Relaxed structures: Cmcm ScGe2(001) on Fddd TiSi2(111)

3 cells of ScGe2(001) on 4 of TiSi2(111), with [3-10] along [1-10]; the film is strained by +3.2% and +0.5% in the plane and −0.9% along its normal. The learned potential PET-MAD placed the film on the substrate, for up to three pairs of terminations. DFT then relaxed up to 6 Å on each side of the interface, with the rest of the substrate held and the rest of the film rigid, and the same atoms of each slab alone.

The interface (42 Ge, 21 Sc, 64 Si and 32 Ti atoms), relaxed in r2SCAN+rVV10:
159
Lattice="-9.513 0 0 2.3574 -9.4581 0 0 0 40.32" pbc="T T F"
Si -3.561 -5.489 6.678
Si 1.195 -5.489 6.678
Si -7.118 -0.76 6.678
Si -2.362 -0.76 6.678
Si -7.021 -7.424 7.256
Si -2.264 -7.424 7.256
Si -5.821 -2.695 7.256
Si -1.065 -2.695 7.256
Ti -5.894 -5.149 7.601
Ti -1.138 -5.149 7.601
Ti -4.695 -0.42 7.601
Ti 0.062 -0.42 7.601
Ti -4.719 -7.92 8.401
Ti 0.037 -7.92 8.401
Ti -8.276 -3.191 8.401
Ti -3.52 -3.191 8.401
Si -3.475 -5.703 9.013
Si 1.282 -5.703 9.013
Si -7.031 -0.974 9.013
Si -2.275 -0.974 9.013
Si -7.067 -8.519 9.743
Si -2.31 -8.519 9.743
Si -5.867 -3.79 9.743
Si -1.111 -3.79 9.743
Si -5.937 -6.29 10.015
Si -1.181 -6.29 10.015
Si -4.738 -1.561 10.015
Si 0.019 -1.561 10.015
Si -4.782 -9.044 10.989
Si -0.025 -9.044 10.989
Si -8.338 -4.315 10.989
Si -3.582 -4.315 10.989
Ti -3.524 -6.876 11.299
Ti 1.232 -6.876 11.299
Ti -7.081 -2.147 11.299
Ti -2.325 -2.147 11.299
Ti -5.914 -4.947 12.206
Ti -1.158 -4.947 12.206
Ti -4.715 -0.218 12.206
Ti 0.042 -0.218 12.206
Si -5.894 -7.469 12.53
Si -1.137 -7.469 12.53
Si -4.694 -2.74 12.53
Si 0.062 -2.74 12.53
Si -3.515 -5.556 13.459
Si 1.241 -5.556 13.459
Si -7.072 -0.826 13.459
Si -2.316 -0.826 13.459
Si -3.578 -8.056 13.74
Si 1.179 -8.056 13.74
Si -7.135 -3.327 13.74
Si -2.378 -3.327 13.74
Si -5.956 -6.143 14.669
Si -1.199 -6.143 14.669
Si -4.756 -1.414 14.669
Si 0 -1.414 14.669
Ti -5.935 -8.665 14.993
Ti -1.179 -8.665 14.993
Ti -4.736 -3.936 14.993
Ti 0.021 -3.936 14.993
Ti -3.575 -6.75 15.896
Ti 1.183 -6.755 15.929
Ti -7.153 -1.997 15.901
Ti -2.382 -2.007 15.897
Si -3.536 -9.295 16.194
Si 1.212 -9.271 16.248
Si -7.095 -4.556 16.164
Si -2.337 -4.561 16.185
Si -5.942 -7.31 17.199
Si -1.144 -7.334 17.189
Si -4.737 -2.574 17.172
Si 0.006 -2.588 17.172
Si -4.798 -5.095 17.395
Si -0.024 -5.117 17.448
Si -3.577 -0.364 17.448
Si -8.361 -0.355 17.482
Si -7.209 -3.213 18.136
Si -3.614 -7.922 18.183
Si -2.407 -3.229 18.174
Si 1.179 -7.918 18.404
Ti -7.145 -5.684 18.843
Ti -2.383 -5.724 18.802
Ti -5.989 -0.98 18.824
Ti -1.192 -1.01 18.851
Ti -4.742 -3.822 19.548
Ti -1.119 -8.628 19.643
Ti -0.03 -3.785 19.57
Ti -5.958 -8.489 19.672
Si -4.747 -6.25 19.826
Si -3.676 -1.61 19.879
Si 0.035 -6.336 19.99
Si -8.421 -1.506 20.029
Si -7.025 -3.378 20.443
Si -3.384 -8.215 20.505
Si -2.405 -3.506 20.526
Si 1.189 -9.025 21.167
Ge -7.159 -6.857 21.551
Ge -5.331 -4.199 22.146
Sc -6.121 -1.067 22.089
Ge -3.159 -0.766 22.158
Sc -1.302 -7.351 22.329
Ge -4.576 -7.583 22.442
Sc -8.376 -4.454 22.42
Ge -9.031 -1.182 22.41
Ge -1.593 -4.517 22.478
Sc 1.078 -9.408 24.146
Ge -2.095 -9.337 24.118
Ge 0.627 -6.488 24.064
Ge -3.128 -5.904 24.089
Ge -6.637 -3.082 24.053
Sc -3.57 -2.965 24.064
Ge -0.663 -2.833 24.1
Ge -5.536 -9.193 24.181
Sc -6.004 -6.124 24.215
Sc -8.434 -4.281 25.941
Sc -1.338 -7.388 25.951
Ge 1.793 -7.385 26.024
Ge -1.837 -4.464 26.011
Ge -5.353 -4.104 25.986
Sc -6.09 -1.085 25.98
Ge -3.052 -0.993 25.966
Ge -4.237 -7.59 26.051
Ge -8.968 -1.334 26.066
Ge -1.958 -9.416 27.859
Sc 1.125 -9.342 27.858
Ge -5.473 -9.143 27.858
Ge 0.427 -6.263 27.859
Sc -6.002 -6.19 27.858
Ge -3.088 -5.99 27.858
Ge -6.701 -3.111 27.859
Sc -3.617 -3.037 27.858
Ge -0.703 -2.837 27.858
Ge -4.253 -7.587 29.677
Sc -1.342 -7.391 29.714
Ge 1.78 -7.349 29.715
Ge -1.867 -4.434 29.677
Ge -5.348 -4.196 29.715
Sc 1.043 -4.239 29.714
Ge -8.995 -1.281 29.677
Sc -6.085 -1.086 29.714
Ge -2.963 -1.043 29.715
Ge -1.901 -9.456 31.595
Ge 0.485 -6.303 31.595
Ge -6.643 -3.15 31.595
Sc 1.082 -9.302 31.683
Ge -5.531 -9.106 31.709
Sc -6.046 -6.15 31.683
Ge -3.146 -5.953 31.709
Sc -3.661 -2.997 31.683
Ge -0.76 -2.8 31.709
Ge -4.14 -7.693 33.318
Ge -1.755 -4.54 33.318
Ge -8.882 -1.388 33.318
Sc -1.283 -7.419 33.437
Sc -8.411 -4.266 33.437
Sc -6.026 -1.114 33.437
Ge 1.535 -7.102 33.696
Ge -5.592 -3.949 33.696
Ge -3.207 -0.796 33.696

The strained slab of Cmcm ScGe2(001) alone (42 Ge and 21 Sc atoms), relaxed in r2SCAN+rVV10:
63
Lattice="-9.513 0 0 2.3574 -9.4581 0 0 0 25.6" pbc="T T F"
Ge -6.367 -6.144 6.641
Ge -5.416 -3.921 7.386
Ge -3.27 -0.791 7.375
Ge -4.385 -7.513 7.497
Sc -1.453 -7.575 7.631
Sc -8.228 -4.223 7.575
Sc -6.045 -1.123 7.595
Ge -8.875 -1.326 7.68
Ge -1.43 -4.788 7.896
Ge 0.679 -6.489 9.044
Ge -5.606 -9.008 9.219
Ge -3.18 -6.008 9.304
Ge -0.761 -2.757 9.269
Sc 1.006 -9.408 9.377
Ge -6.652 -3.114 9.432
Sc -3.61 -3.027 9.384
Sc -5.993 -6.081 9.515
Ge -4.352 -0.018 9.454
Sc -1.365 -7.378 11.218
Ge 1.668 -7.305 11.23
Sc 1.003 -4.289 11.208
Ge -4.258 -7.625 11.344
Ge -1.867 -4.47 11.342
Ge -5.372 -4.138 11.319
Ge -9 -1.314 11.303
Sc -6.134 -1.082 11.27
Ge -3.034 -1.026 11.303
Ge -1.992 -9.413 13.134
Sc 1.092 -9.34 13.133
Ge -5.507 -9.14 13.133
Ge 0.393 -6.261 13.134
Sc -6.036 -6.187 13.133
Ge -3.122 -5.987 13.133
Ge -6.735 -3.108 13.134
Sc -3.651 -3.034 13.133
Ge -0.737 -2.834 13.133
Ge -4.286 -7.584 14.952
Sc -1.376 -7.389 14.989
Ge 1.746 -7.346 14.99
Ge -1.901 -4.431 14.952
Ge -5.382 -4.193 14.99
Sc 1.009 -4.236 14.989
Ge -9.029 -1.278 14.952
Sc -6.119 -1.083 14.989
Ge -2.997 -1.04 14.99
Ge -1.934 -9.453 16.87
Ge 0.451 -6.3 16.87
Ge -6.677 -3.147 16.87
Sc 1.048 -9.299 16.958
Ge -5.564 -9.103 16.984
Sc -6.08 -6.147 16.958
Ge -3.179 -5.95 16.984
Sc -3.695 -2.994 16.958
Ge -0.794 -2.798 16.984
Ge -4.173 -7.69 18.593
Ge -1.788 -4.538 18.593
Ge -8.916 -1.385 18.593
Sc -1.317 -7.416 18.712
Sc -8.445 -4.264 18.712
Sc -6.059 -1.111 18.712
Ge 1.502 -7.099 18.971
Ge -5.626 -3.946 18.971
Ge -3.241 -0.793 18.971
